Relaxed structures from a DFT study of a Si dangling bond (backed by two Ge and one Si) near the interface of HfO2/SiO2 on Si0.75Ge0.25(001) strained to Si

They can include metastable forms and reference structures, such as a clean host or a free molecule. Learned potentials proposed many of the starting structures, and made any amorphous part.

A reaction's end (Ge22H5Hf33O130Si100, charge +1), relaxed in r2SCAN:
290
Lattice="10.8885 0 0 0 10.8885 0 1.0626 -0.3853 38.1647" pbc="T T T"
O 2.777 2.81 0.114
O 8.295 8.162 0.13
Si 4.011 3.88 0.215
Si 9.475 9.282 0.183
Si 1.564 1.753 0.336
Si 2.027 7.105 0.269
Si 4.062 9.466 0.288
Si 7.142 7.053 0.375
Si 7.382 1.705 0.511
Si 8.964 3.512 0.745
Si 0.248 8.151 1.478
Ge 2.801 0.089 1.574
Si 5.607 2.752 1.601
Si 3.072 5.541 1.626
Ge 5.56 8.235 1.642
Si 8.513 0.034 1.652
Ge 8.274 5.501 1.724
Ge 10.929 2.777 1.794
Si 4.271 1.372 2.975
Ge 1.568 4.239 2.992
Si 9.832 6.815 2.967
Si 1.528 9.505 2.972
Ge 7.024 9.612 2.991
Si 6.951 4.031 3.084
Si 4.352 6.807 3.104
Si 9.764 1.267 3.195
Si 5.615 0.041 4.39
Ge 2.921 2.749 4.369
Si 8.36 2.692 4.443
Si 0.202 5.51 4.439
Si 2.927 8.188 4.374
Ge 8.41 8.164 4.364
Si 5.687 5.466 4.484
Si 0.276 10.824 4.476
Si 1.586 1.369 5.809
Si 6.973 1.367 5.769
Si 4.282 4.111 5.769
Si 9.737 4.097 5.783
Si 7.053 6.819 5.821
Si 1.571 6.857 5.758
Si 4.287 9.545 5.776
Si 9.747 9.52 5.789
Ge 8.36 0.005 7.148
Si 2.967 0.044 7.169
Si 0.209 2.73 7.165
Ge 5.609 2.72 7.154
Ge 2.923 5.489 7.157
Si 8.415 5.468 7.179
Ge 11.071 8.146 7.182
Si 5.659 8.187 7.166
Si 9.74 1.37 8.536
Si 1.559 4.101 8.541
Ge 7.001 4.119 8.546
Ge 1.574 9.568 8.547
Si 4.294 1.367 8.592
Si 4.323 6.819 8.552
Si 9.729 6.793 8.606
Si 7.015 9.525 8.562
Si 5.693 0.021 9.934
Si 11.04 -0.001 9.92
Si 2.951 2.788 9.907
Si 11.106 5.441 9.948
Si 8.365 8.177 9.95
Ge 8.359 2.696 9.958
Si 5.636 5.465 9.955
Ge 2.964 8.175 9.963
Si 1.555 1.392 11.139
Si 9.708 4.11 11.287
Si 1.564 6.8 11.33
Si 6.989 6.826 11.297
Si 4.377 9.557 11.293
Si 7.002 1.335 11.4
Si 4.311 4.108 11.364
Si 9.698 9.538 11.359
Ge 2.96 0.102 12.517
Ge 11.055 2.651 12.555
Si 2.977 5.527 12.709
Ge 8.338 5.469 12.703
Si 11.097 8.172 12.687
Si 8.335 -0.033 12.805
Si 5.662 2.723 12.769
Ge 5.683 8.185 12.759
Ge 1.56 4.068 13.89
Si 1.646 9.587 13.878
Si 4.288 1.325 14.086
Si 9.766 1.31 14.071
Si 9.745 6.843 14.087
Si 6.984 4.094 14.167
Si 4.234 6.905 14.192
Ge 7.032 9.517 14.36
Si 2.636 2.497 15.24
Si 10.919 5.205 15.246
Si 0.542 0.163 15.306
Si 8.709 2.957 15.332
Si 3.253 8.761 15.364
Si 5.051 10.411 15.413
Si 5.834 5.748 15.457
Si 8.251 7.825 15.637
O 1.565 1.365 15.737
O 9.817 4.09 15.799
O 7.061 6.74 15.881
H 0.804 5.814 16.347
O 3.057 3.301 16.58
O 8.172 2.178 16.661
O 11.181 10.228 16.704
H 5.294 -0.045 16.819
O 2.463 8.633 16.825
O 5.105 5.404 16.872
O 8.894 8.066 17.128
Si 1.266 9.348 17.688
O 6.466 3.54 18.027
Si 2.585 3.37 18.129
Si 7.849 2.704 18.162
O 1.059 3.963 18.232
O 10.025 5.894 18.153
Si 5.308 4.641 18.278
Si 9.779 7.482 18.37
O 11.212 8.234 18.383
O 9.217 3.455 18.648
O 2.676 1.888 18.738
O 3.82 4.209 18.794
Si 10.494 4.476 18.812
O 1.955 10.255 18.833
O 7.433 1.49 19.117
O 5.948 5.561 19.445
Si 2.057 0.746 19.684
O 8.993 7.721 19.794
O 11.443 1.266 20.042
O 6.656 10.059 20.133
Si 7.52 0.535 20.407
O 10.718 4.726 20.38
O 9.117 0.248 20.587
O 2.919 0.557 21.031
Si 6.378 5.176 20.963
Si 10.378 1.021 21.208
O 7.822 4.518 21.233
Si 9.185 7.979 21.389
Hf 5.988 8.789 21.466
O 5.273 4.143 21.588
O 6.373 6.648 21.665
O 10.356 8.943 21.739
O 7.065 1.201 21.798
O 3.241 5.742 21.819
Hf 9.705 4.451 21.989
O 4.138 8.216 22.043
O 10.019 2.405 22.053
O 9.311 6.569 22.241
O 7.844 8.561 22.213
O 2.84 3.127 22.319
Si 3.878 4.349 22.346
O 1.538 7.683 22.304
O 11.033 0.269 22.489
Si 3.001 7.169 22.526
O 5.381 10.265 22.728
Hf 3.135 1.02 22.943
O 11.281 4.803 23.301
Hf 0.683 9.22 23.278
O 2.573 9.941 23.444
Hf 7.567 6.623 23.491
Hf 6.566 0.838 23.686
O 4.89 1.945 23.735
O 1.578 1.802 23.89
O 3.83 4.582 24.005
O 6.457 4.994 23.977
Hf 10.422 1.527 24.109
O 8.847 4.85 24.106
O 8.396 1.97 24.159
O 3.332 7.19 24.202
O 5.867 7.6 24.199
Hf 1.834 3.816 24.327
Hf 4.426 9.178 24.277
O 11.449 7.814 24.813
Hf 10.418 6.018 24.887
O 8.717 7.437 24.944
O 10.623 10.59 24.886
O 6.206 10.134 25.042
Hf 5.025 5.908 25.14
O 3.701 0.326 25.209
Hf 7.491 3.592 25.168
O 10.984 3.061 25.412
O 1.366 5.466 25.623
O 6.567 1.658 25.698
Hf 4.527 2.189 25.869
O 2.701 2.999 26.056
O 5.575 3.998 26.091
Hf 2.142 7.303 26.162
O 3.701 8.759 26.18
O 6.685 6.259 26.483
O 3.745 6.009 26.666
O 8.592 9.752 26.674
O 9.775 5.978 26.765
Hf 6.81 -0.258 26.902
Hf 8.285 7.57 26.935
Hf 10.51 10.408 26.937
O 1.44 0.764 27.008
O 1.265 9.106 27.02
Hf 3.007 10.463 27.049
O 7.98 3.741 27.063
O 9.908 1.439 27.184
Hf 0.922 2.703 27.306
O 4.671 0.884 27.506
O 6.481 8.804 27.707
Hf 6.492 4.901 28.046
O 1.922 6.884 28.224
O 9.959 7.925 28.176
O 7.247 1.116 28.342
O 10.37 3.897 28.366
Hf 8.858 2.477 28.525
O 2.222 3.774 28.478
O 4.885 3.66 28.617
Hf 3.362 5.455 28.645
O 8.011 6.149 28.71
Hf 9.942 5.84 28.899
O 5.206 6.378 29.005
O 2.756 9.701 29.011
O 10.603 10.316 29.025
Hf 0.82 8.496 29.124
Hf 5.576 1.861 29.351
O 0.9 1.855 29.511
Hf 5.752 8.317 29.532
O 7.278 3.449 29.558
O 5.385 10.473 29.809
O 3.707 1.495 30.055
O 11.049 6.925 30.276
O 9.249 1.854 30.427
Hf 2.334 2.956 30.358
O 2.874 5.101 30.536
O 7.369 8.194 30.515
Hf 10.878 0.474 30.731
Hf 3.579 10.35 30.662
O 9.524 4.629 30.931
O 4.39 8.461 31.038
O 0.917 9.349 31.035
O 5.841 2.465 31.399
Hf 7.91 3.223 31.534
O 1.927 0.847 31.757
O 1.046 3.669 31.838
Si 10.567 4.484 32.146
Si 7.7 8.402 32.081
O 3.499 3.375 32.22
O 7.051 4.907 32.216
Hf 11.154 7.853 32.278
O 9.873 0.075 32.437
O 2.385 7.199 32.408
O 9.161 7.849 32.362
O 7.443 9.951 32.45
Hf 2.505 5.174 32.606
Si 4.818 2.582 32.666
O 7.812 1.708 32.809
O 11.223 5.805 32.793
O 6.494 7.581 32.904
O 3.194 9.828 32.852
Si 8.397 0.235 33.068
Si 2.724 0.464 33.142
O 4.234 1.112 33.067
O 4.718 5.934 33.095
Hf 4.053 7.947 33.083
Si 6.367 5.927 33.227
O 9.764 3.587 33.278
O 5.421 3.297 34.009
O 11.21 8.694 34.086
O 1.887 0.779 34.457
O 2.438 5.185 34.581
O 7.201 5.813 34.634
O 8.243 0.034 34.695
Si 9.958 3.408 34.922
O 3.426 7.622 34.956
O 11.47 2.86 35.324
O 9.283 7.428 35.404
O 3.464 2.513 35.513
O 8.772 2.47 35.463
Si 5.091 2.77 35.525
O 9.614 4.865 35.534
Si 10.776 8.113 35.511
Si 1.933 1.93 35.6
Si 8.475 6.043 35.617
Si 2.471 6.452 35.577
Si 7.781 1.201 35.704
O 6.171 1.539 35.683
O 11.852 6.972 35.915
O 5.425 3.765 36.784
O 10.811 9.202 36.759
O 2.945 5.899 37.04
O 1.846 1.215 37.06
O 7.805 6.025 37.105
O 8.103 0.7 37.209
H 11.34 4.829 37.24
H 5.796 9.662 37.263
H 11.886 4.494 37.62
O 4.02 7.982 37.976

A reaction's end (Ge22H5Hf33O130Si100, charge +1), relaxed in HSE06:
290
Lattice="10.8885 0 0 0 10.8885 0 1.0626 -0.3853 38.1647" pbc="T T T"
O 2.854 2.731 0.083
O 8.325 8.123 0.128
Si 9.496 9.251 0.218
Si 4.058 3.821 0.257
Si 2.007 7.047 0.296
Si 4.073 9.373 0.303
Si 1.615 1.71 0.367
Si 7.212 6.985 0.428
Si 7.496 1.779 0.584
Si 9.13 3.542 0.561
Si 0.256 8.118 1.516
Ge 2.837 0.03 1.582
Si 3.075 5.489 1.638
Si 8.528 0.013 1.667
Si 5.667 2.754 1.671
Ge 5.59 8.171 1.655
Ge 0.084 2.73 1.792
Ge 8.297 5.386 1.766
Si 4.29 1.35 2.983
Ge 1.567 4.203 3.012
Si 9.818 6.78 2.981
Si 1.518 9.499 2.996
Ge 7.022 9.595 3.001
Si 4.337 6.783 3.123
Si 9.771 1.272 3.198
Si 6.914 4.083 3.17
Si 5.618 0.023 4.402
Ge 2.928 2.723 4.381
Si 8.351 2.699 4.443
Si 0.206 5.493 4.449
Ge 8.408 8.141 4.369
Si 2.916 8.179 4.382
Si 5.646 5.462 4.539
Si 0.262 10.824 4.492
Si 1.586 1.353 5.822
Si 6.98 1.356 5.769
Si 4.257 4.092 5.803
Si 9.739 4.082 5.791
Si 1.569 6.84 5.766
Si 7.043 6.816 5.842
Si 4.286 9.529 5.783
Si 9.742 9.505 5.792
Ge 8.358 -0.008 7.148
Si 2.969 0.028 7.175
Si 0.209 2.72 7.17
Ge 5.613 2.705 7.156
Ge 2.905 5.47 7.174
Si 8.413 5.458 7.18
Ge 11.072 8.133 7.181
Si 5.659 8.182 7.178
Si 9.738 1.36 8.535
Ge 7 4.109 8.548
Ge 1.571 9.556 8.55
Si 4.293 1.357 8.594
Si 1.541 4.092 8.556
Si 4.318 6.808 8.553
Si 9.724 6.785 8.606
Si 7.008 9.525 8.569
Si 5.691 0.017 9.936
Si 11.036 -0.009 9.913
Si 2.948 2.783 9.902
Si 5.631 5.458 9.947
Si 8.361 8.173 9.943
Ge 8.358 2.688 9.955
Si 11.096 5.435 9.953
Ge 2.964 8.165 9.96
Si 1.552 1.385 11.128
Si 9.701 4.105 11.284
Si 1.56 6.795 11.327
Si 6.983 6.821 11.283
Si 4.375 9.553 11.289
Si 6.998 1.331 11.399
Si 4.308 4.103 11.356
Si 9.694 9.533 11.351
Ge 2.959 0.099 12.504
Ge 11.053 2.646 12.54
Si 2.98 5.527 12.697
Ge 8.332 5.469 12.685
Ge 5.684 8.181 12.745
Si 11.094 8.17 12.676
Si 8.335 -0.037 12.794
Si 5.657 2.721 12.758
Ge 1.562 4.065 13.871
Si 1.644 9.585 13.865
Si 4.286 1.321 14.072
Si 9.764 1.307 14.059
Si 6.98 4.096 14.146
Si 9.738 6.843 14.07
Si 4.237 6.902 14.181
Ge 7.032 9.512 14.344
Si 2.635 2.493 15.219
Si 10.91 5.2 15.215
Si 0.545 0.167 15.284
Si 8.703 2.961 15.303
Si 3.257 8.76 15.34
Si 5.842 5.749 15.438
Si 5.051 10.405 15.389
Si 8.249 7.824 15.621
O 1.564 1.367 15.719
O 9.807 4.092 15.772
O 7.064 6.739 15.875
H 0.783 5.803 16.328
O 8.159 2.197 16.642
O 3.052 3.297 16.564
O 11.191 10.237 16.689
H 5.291 -0.057 16.797
O 2.475 8.643 16.81
O 5.123 5.391 16.856
O 8.895 8.067 17.116
Si 1.277 9.356 17.66
Si 7.856 2.713 18.141
Si 2.584 3.379 18.105
O 6.466 3.536 18.057
O 1.064 3.978 18.225
O 10.038 5.91 18.155
Si 5.307 4.64 18.262
Si 9.79 7.497 18.349
O 11.22 8.249 18.364
O 9.218 3.472 18.629
O 2.665 1.903 18.729
O 3.819 4.213 18.773
Si 10.497 4.486 18.79
O 1.959 10.26 18.817
O 7.469 1.491 19.101
O 5.933 5.566 19.438
Si 2.05 0.753 19.655
O 9.019 7.739 19.785
O 11.434 1.258 20.026
O 6.657 10.074 20.119
Si 7.522 0.545 20.39
O 10.706 4.716 20.365
O 9.111 0.247 20.608
O 2.908 0.579 21.008
Si 6.36 5.183 20.951
Si 10.38 1.025 21.197
O 7.802 4.538 21.249
Si 9.185 7.98 21.378
Hf 5.984 8.79 21.43
O 5.257 4.157 21.587
O 6.346 6.652 21.658
O 7.052 1.213 21.776
O 3.232 5.764 21.826
O 10.334 8.948 21.781
O 10.02 2.407 22.045
Hf 9.695 4.459 21.966
O 4.143 8.233 22.059
O 9.308 6.57 22.231
O 7.829 8.543 22.184
O 2.826 3.155 22.321
Si 3.867 4.371 22.343
O 1.544 7.713 22.303
O 11.049 0.284 22.478
Si 3.001 7.191 22.528
O 5.415 10.249 22.72
Hf 3.109 1.042 22.91
O 11.256 4.807 23.3
Hf 0.689 9.243 23.278
O 2.587 9.967 23.437
Hf 7.554 6.624 23.467
Hf 6.561 0.849 23.659
O 4.867 1.93 23.714
O 1.569 1.828 23.878
O 3.825 4.595 24.002
O 6.448 5.001 23.988
Hf 10.421 1.551 24.084
O 8.834 4.863 24.101
O 8.389 1.986 24.153
O 3.327 7.205 24.203
O 5.862 7.597 24.208
Hf 1.824 3.836 24.321
Hf 4.434 9.188 24.264
O 11.443 7.836 24.812
Hf 10.406 6.04 24.864
O 8.702 7.439 24.927
O 10.625 10.621 24.878
O 6.201 10.154 25.039
Hf 5.02 5.915 25.143
O 3.694 0.337 25.23
Hf 7.484 3.607 25.165
O 10.983 3.067 25.408
O 1.351 5.489 25.605
O 6.552 1.679 25.671
Hf 4.515 2.193 25.84
O 2.692 3.015 26.045
O 5.567 4.01 26.102
Hf 2.137 7.32 26.153
O 3.691 8.776 26.171
O 6.675 6.276 26.491
O 3.735 6.028 26.668
O 9.762 5.999 26.748
O 8.596 9.768 26.66
Hf 6.817 -0.242 26.889
Hf 8.279 7.585 26.917
Hf 10.517 10.429 26.922
O 1.441 0.778 27.016
O 1.266 9.124 27.02
O 7.966 3.756 27.068
Hf 3.008 10.474 27.051
O 9.915 1.456 27.195
Hf 0.922 2.717 27.295
O 4.669 0.919 27.505
O 6.497 8.832 27.72
Hf 6.485 4.925 28.046
O 1.912 6.897 28.217
O 9.961 7.935 28.159
O 7.239 1.138 28.328
O 10.365 3.914 28.361
Hf 8.852 2.496 28.513
O 2.22 3.793 28.473
O 4.881 3.694 28.647
Hf 3.361 5.478 28.642
O 8.009 6.172 28.709
Hf 9.943 5.868 28.865
O 5.201 6.41 29.01
O 2.756 9.707 29.022
O 10.609 10.325 29.012
Hf 0.815 8.508 29.116
Hf 5.566 1.874 29.332
O 0.909 1.875 29.519
Hf 5.771 8.346 29.549
O 7.267 3.456 29.558
O 5.378 10.481 29.8
O 3.712 1.502 30.061
Hf 2.352 2.976 30.344
O 11.033 6.937 30.266
O 9.235 1.855 30.415
O 2.87 5.109 30.533
O 7.378 8.292 30.557
Hf 10.884 0.488 30.705
Hf 3.582 10.355 30.668
O 9.516 4.604 30.957
O 0.9 9.354 31.029
O 4.41 8.484 31.062
O 5.853 2.45 31.412
Hf 7.895 3.231 31.514
O 1.933 0.836 31.758
O 1.067 3.672 31.832
Si 10.59 4.478 32.133
Si 7.717 8.434 32.124
O 3.525 3.392 32.211
O 7.063 4.904 32.256
Hf 11.159 7.861 32.281
O 9.904 0.106 32.428
O 2.391 7.205 32.413
O 9.17 7.859 32.373
Hf 2.523 5.182 32.604
O 7.481 9.966 32.587
Si 4.823 2.578 32.67
O 7.851 1.743 32.837
O 11.231 5.803 32.775
O 6.512 7.593 32.918
O 3.198 9.832 32.867
Si 8.456 0.282 33.081
Si 2.72 0.463 33.144
O 4.225 1.117 33.067
O 4.736 5.95 33.111
Hf 4.044 7.953 33.115
Si 6.381 5.945 33.244
O 9.833 3.57 33.304
O 5.426 3.27 34.027
O 11.203 8.713 34.086
O 1.893 0.776 34.463
O 2.418 5.175 34.573
O 8.421 0.165 34.736
O 7.21 5.843 34.657
Si 10.081 3.513 34.909
O 3.409 7.589 34.971
O 11.488 2.832 35.319
O 9.268 7.493 35.401
O 3.468 2.509 35.517
Si 5.083 2.745 35.539
O 9.623 4.921 35.502
Si 10.783 8.144 35.522
O 6.152 1.474 35.644
Si 1.962 1.89 35.634
O 8.657 2.66 35.551
Si 8.479 6.117 35.633
Si 2.438 6.428 35.593
Si 7.727 1.146 35.767
O 11.817 6.958 35.873
H 8.293 3.324 36.16
O 5.505 3.689 36.799
O 10.833 9.196 36.786
O 1.879 1.186 37.076
O 2.844 5.856 37.061
O 7.863 5.986 37.123
O 8.104 0.798 37.26
H 5.787 9.57 37.262
H 10.616 3.551 37.367
O 4.025 7.897 37.979

A reaction's end (Ge22H5Hf33O130Si100, charge +1), relaxed in HSE06:
290
Lattice="10.8885 0 0 0 10.8885 0 1.0626 -0.3853 38.1647" pbc="T T T"
O 2.789 2.795 0.136
Si 4.017 3.867 0.226
O 8.307 8.141 0.159
Si 9.482 9.265 0.195
Si 1.579 1.736 0.344
Si 2.025 7.093 0.275
Si 4.059 9.449 0.291
Si 7.14 7.05 0.387
Si 7.381 1.692 0.527
Si 8.972 3.505 0.834
Si 0.256 8.144 1.489
Ge 2.809 0.075 1.583
Si 5.614 2.749 1.62
Si 3.078 5.533 1.63
Si 8.518 0.02 1.656
Ge 5.559 8.231 1.652
Ge 0.077 2.761 1.819
Ge 8.269 5.506 1.758
Si 4.275 1.365 2.983
Ge 1.581 4.244 3.011
Si 9.842 6.819 2.984
Si 1.526 9.502 2.982
Ge 7.022 9.611 3.001
Si 6.94 4.024 3.113
Si 4.35 6.801 3.113
Si 9.758 1.264 3.201
Si 5.614 0.038 4.398
Ge 2.929 2.745 4.378
Si 0.205 5.508 4.45
Si 2.926 8.187 4.378
Ge 8.414 8.165 4.37
Si 8.36 2.686 4.453
Si 5.687 5.466 4.496
Si 0.277 10.826 4.482
Si 1.588 1.367 5.814
Si 6.971 1.363 5.775
Si 4.283 4.109 5.779
Si 9.739 4.093 5.787
Si 7.057 6.82 5.828
Si 1.572 6.857 5.763
Si 4.287 9.541 5.779
Si 9.749 9.524 5.792
Ge 8.361 0.004 7.149
Si 2.969 0.041 7.169
Si 0.211 2.729 7.166
Ge 5.613 2.72 7.157
Ge 2.923 5.486 7.157
Si 8.417 5.466 7.179
Ge 11.075 8.149 7.181
Si 5.661 8.185 7.165
Si 9.742 1.371 8.535
Si 1.556 4.101 8.541
Ge 7.004 4.12 8.549
Si 4.325 6.819 8.55
Ge 1.576 9.569 8.549
Si 4.294 1.367 8.591
Si 9.73 6.794 8.604
Si 7.014 9.525 8.561
Si 5.695 0.021 9.927
Si 11.039 0 9.914
Si 2.951 2.791 9.9
Si 11.108 5.442 9.942
Si 5.635 5.467 9.947
Si 8.365 8.178 9.942
Ge 8.361 2.697 9.955
Ge 2.969 8.175 9.958
Si 1.555 1.395 11.128
Si 9.71 4.114 11.28
Si 1.566 6.801 11.323
Si 6.987 6.828 11.284
Si 9.697 9.539 11.349
Si 4.381 9.56 11.287
Si 7.001 1.335 11.394
Si 4.311 4.11 11.354
Ge 2.963 0.107 12.501
Ge 11.056 2.653 12.541
Si 2.983 5.533 12.697
Ge 8.338 5.474 12.685
Ge 5.687 8.187 12.747
Si 11.097 8.174 12.672
Si 8.336 -0.032 12.792
Si 5.66 2.725 12.755
Ge 1.565 4.071 13.872
Si 1.648 9.589 13.859
Si 4.289 1.327 14.072
Si 9.765 1.31 14.057
Si 6.984 4.099 14.144
Si 9.743 6.848 14.07
Si 4.24 6.907 14.181
Ge 7.037 9.516 14.346
Si 2.637 2.497 15.221
Si 10.913 5.205 15.218
Si 0.546 0.166 15.281
Si 8.703 2.96 15.307
Si 3.258 8.765 15.339
Si 5.843 5.749 15.441
Si 5.054 10.41 15.387
Si 8.254 7.826 15.624
O 1.565 1.367 15.705
O 9.808 4.094 15.762
O 7.067 6.741 15.862
H 0.785 5.807 16.33
O 8.161 2.193 16.639
O 3.047 3.296 16.567
O 11.193 10.235 16.682
H 5.295 -0.051 16.794
O 2.474 8.646 16.803
O 5.126 5.392 16.856
O 8.899 8.065 17.114
Si 1.277 9.358 17.662
O 6.463 3.528 18.04
Si 7.854 2.707 18.144
Si 2.58 3.377 18.113
O 1.061 3.979 18.223
O 10.04 5.908 18.151
Si 5.31 4.636 18.265
Si 9.791 7.494 18.355
O 11.221 8.247 18.356
O 9.216 3.471 18.618
O 2.66 1.901 18.732
O 3.819 4.212 18.77
Si 10.494 4.484 18.798
O 1.961 10.263 18.811
O 7.465 1.486 19.099
O 5.941 5.556 19.437
Si 2.05 0.75 19.666
O 9.018 7.738 19.783
O 11.433 1.249 20.032
O 6.652 10.067 20.118
Si 7.519 0.537 20.394
O 10.701 4.712 20.369
O 9.11 0.244 20.6
O 2.911 0.571 21.012
Si 6.365 5.177 20.956
Si 10.375 1.017 21.204
O 7.804 4.524 21.242
Si 9.184 7.976 21.381
Hf 5.982 8.788 21.441
O 5.257 4.154 21.585
O 6.355 6.649 21.655
O 7.05 1.205 21.778
O 3.23 5.755 21.825
O 10.34 8.938 21.773
O 10.018 2.401 22.046
Hf 9.694 4.451 21.979
O 4.141 8.222 22.046
O 9.301 6.563 22.225
O 7.833 8.545 22.188
O 2.831 3.144 22.322
Si 3.868 4.364 22.347
O 1.544 7.703 22.303
O 11.036 0.272 22.484
Si 3.001 7.183 22.527
O 5.405 10.247 22.724
Hf 3.115 1.032 22.922
O 11.258 4.798 23.302
Hf 0.687 9.231 23.282
O 2.583 9.956 23.435
Hf 7.556 6.623 23.476
Hf 6.561 0.842 23.667
O 4.871 1.927 23.72
O 1.568 1.817 23.876
O 3.824 4.591 24.003
O 6.451 4.998 23.985
Hf 10.42 1.539 24.096
O 8.835 4.855 24.098
O 8.388 1.977 24.153
O 3.33 7.201 24.201
O 5.863 7.595 24.205
Hf 1.825 3.826 24.327
Hf 4.431 9.184 24.273
O 11.444 7.823 24.813
Hf 10.407 6.027 24.876
O 8.707 7.429 24.934
O 10.625 10.609 24.885
O 6.202 10.148 25.041
Hf 5.022 5.909 25.146
O 3.693 0.328 25.223
Hf 7.482 3.599 25.169
O 10.984 3.058 25.411
O 1.355 5.477 25.608
O 6.554 1.67 25.675
Hf 4.516 2.184 25.852
O 2.693 3.003 26.047
O 5.567 4.001 26.094
Hf 2.137 7.309 26.16
O 3.69 8.767 26.174
O 6.678 6.262 26.49
O 3.734 6.017 26.666
O 8.595 9.756 26.668
O 9.767 5.986 26.756
Hf 6.815 -0.252 26.895
Hf 8.283 7.57 26.929
Hf 10.513 10.42 26.934
O 1.44 0.767 27.018
O 1.264 9.113 27.024
O 7.965 3.742 27.068
Hf 3.005 10.465 27.056
O 9.912 1.447 27.196
Hf 0.918 2.704 27.305
O 4.668 0.901 27.502
O 6.491 8.819 27.713
Hf 6.489 4.909 28.051
O 1.914 6.885 28.219
O 9.959 7.92 28.17
O 7.238 1.128 28.331
O 10.364 3.902 28.364
Hf 8.851 2.484 28.527
O 2.219 3.772 28.478
O 4.885 3.678 28.635
Hf 3.358 5.457 28.644
O 8.011 6.155 28.705
Hf 9.943 5.851 28.884
O 5.195 6.393 29.004
O 2.757 9.699 29.02
O 10.604 10.314 29.02
Hf 0.816 8.499 29.121
Hf 5.57 1.866 29.346
O 0.896 1.859 29.526
Hf 5.753 8.329 29.537
O 7.273 3.447 29.563
O 5.377 10.476 29.8
O 3.707 1.498 30.059
O 11.04 6.929 30.27
O 9.235 1.844 30.421
Hf 2.333 2.96 30.359
O 2.862 5.098 30.533
O 7.363 8.21 30.528
Hf 10.87 0.471 30.727
Hf 3.58 10.355 30.668
O 9.527 4.605 30.957
O 0.901 9.347 31.032
O 4.403 8.478 31.054
O 5.845 2.455 31.407
Hf 7.907 3.22 31.537
O 1.927 0.835 31.761
O 1.058 3.666 31.849
Si 7.705 8.408 32.089
O 3.511 3.384 32.212
Si 10.578 4.472 32.161
O 7.055 4.9 32.238
Hf 11.153 7.848 32.276
O 9.875 0.08 32.438
O 2.394 7.201 32.412
O 9.165 7.854 32.359
O 7.452 9.952 32.472
Hf 2.512 5.178 32.605
Si 4.817 2.579 32.667
O 7.827 1.712 32.819
O 11.235 5.802 32.782
O 6.509 7.58 32.914
O 3.198 9.831 32.861
Si 8.407 0.239 33.076
Si 2.72 0.462 33.146
O 4.224 1.116 33.066
O 4.732 5.945 33.107
Hf 4.056 7.949 33.095
Si 6.378 5.93 33.239
O 9.797 3.584 33.308
O 5.411 3.286 34.017
O 11.202 8.676 34.093
O 1.889 0.782 34.462
O 2.442 5.192 34.579
O 7.208 5.815 34.648
O 8.257 0.041 34.704
Si 9.978 3.405 34.944
O 3.428 7.619 34.967
O 11.486 2.857 35.356
O 9.287 7.416 35.42
O 3.474 2.495 35.531
O 8.799 2.462 35.488
Si 5.097 2.758 35.532
Si 10.777 8.102 35.52
Si 1.943 1.919 35.615
O 9.613 4.854 35.561
Si 8.479 6.035 35.632
Si 2.472 6.45 35.581
Si 7.795 1.204 35.71
O 6.189 1.539 35.682
O 11.855 6.966 35.921
O 5.428 3.744 36.796
O 10.81 9.184 36.773
O 2.925 5.891 37.05
O 1.859 1.2 37.072
O 7.81 6.019 37.12
O 8.103 0.713 37.221
H 11.293 4.76 37.299
H 5.79 9.643 37.265
H 11.817 4.394 37.69
O 4.015 7.968 37.986
